Relaxed point defects in K3TaS4 (Pnma)

Each is one defect in a periodic cell, named by the atoms that it adds and removes. Nearby atoms may have rearranged, and its site needn't be the most stable one. Unless it was free, the lattice is the bulk crystal's, which may come from another functional.

P in place of one S atom (K24PS31Ta8, charge +1, atomic moments summing to 1 μB), relaxed in r2SCAN+rVV10:
64
Lattice="-9.2315 0 -9.3401 -9.2315 0 9.3401 -9.2315 10.6343 0" pbc="T T T"
K -13.32 5.782 -7.372
S -15.657 7.925 -6.951
K -17.945 10.156 -6.66
K -12.58 2.649 -5.514
S -9.334 2.655 -5.457
S -6.123 0.786 -5.229
S -15.342 4.522 -5.167
Ta -20.421 7.962 -4.805
Ta -7.234 2.655 -4.576
S -12.292 6.1 -4.196
S -21.518 9.851 -4.194
S -18.34 7.959 -3.879
K -15.089 8.013 -3.901
K -9.703 0.425 -2.767
K -9.707 4.885 -2.77
K -18.959 4.832 -2.693
S -12.115 2.659 -2.395
S -7.44 2.656 -2.316
S -16.603 2.659 -2.24
K -14.378 0.343 -2.053
K -14.38 4.977 -2.054
K -5.13 0.471 -1.965
S -23.006 7.918 -0.789
K -19.739 7.909 -0.802
S -13.775 8.032 -0.785
K -10.506 8.043 -0.801
S -16.928 6.116 -0.487
S -7.759 6.056 -0.48
S -26.156 9.84 -0.481
S -16.989 9.9 -0.469
Ta -11.78 2.657 -0.175
Ta -2.639 2.656 -0.126
Ta -25.092 7.932 0.132
Ta -15.862 8.019 0.135
S -10.829 0.75 0.548
S -1.545 0.767 0.491
S -20.009 4.545 0.49
S -10.831 4.562 0.551
P -14.033 2.656 0.73
K -17.359 2.658 0.784
K -7.884 2.652 0.805
S -4.723 2.655 0.789
K -13.362 5.924 2.017
K -22.596 10.026 2.017
K -13.323 10.162 1.969
S -20.221 7.987 2.273
S -10.985 7.961 2.274
S -15.661 8.017 2.392
K -17.948 5.791 2.682
K -8.711 5.765 2.759
K -17.948 10.181 2.758
S -9.303 2.66 3.915
K -12.532 2.654 3.958
S -15.353 4.522 4.107
S -6.123 0.78 4.18
Ta -20.423 7.987 4.534
Ta -7.213 2.656 4.83
S -12.305 6.09 5.165
S -21.533 9.861 5.168
K -15.087 7.945 5.441
S -18.341 7.984 5.458
K -9.724 0.48 6.649
S -12.063 2.655 6.959
K -14.362 4.843 7.371
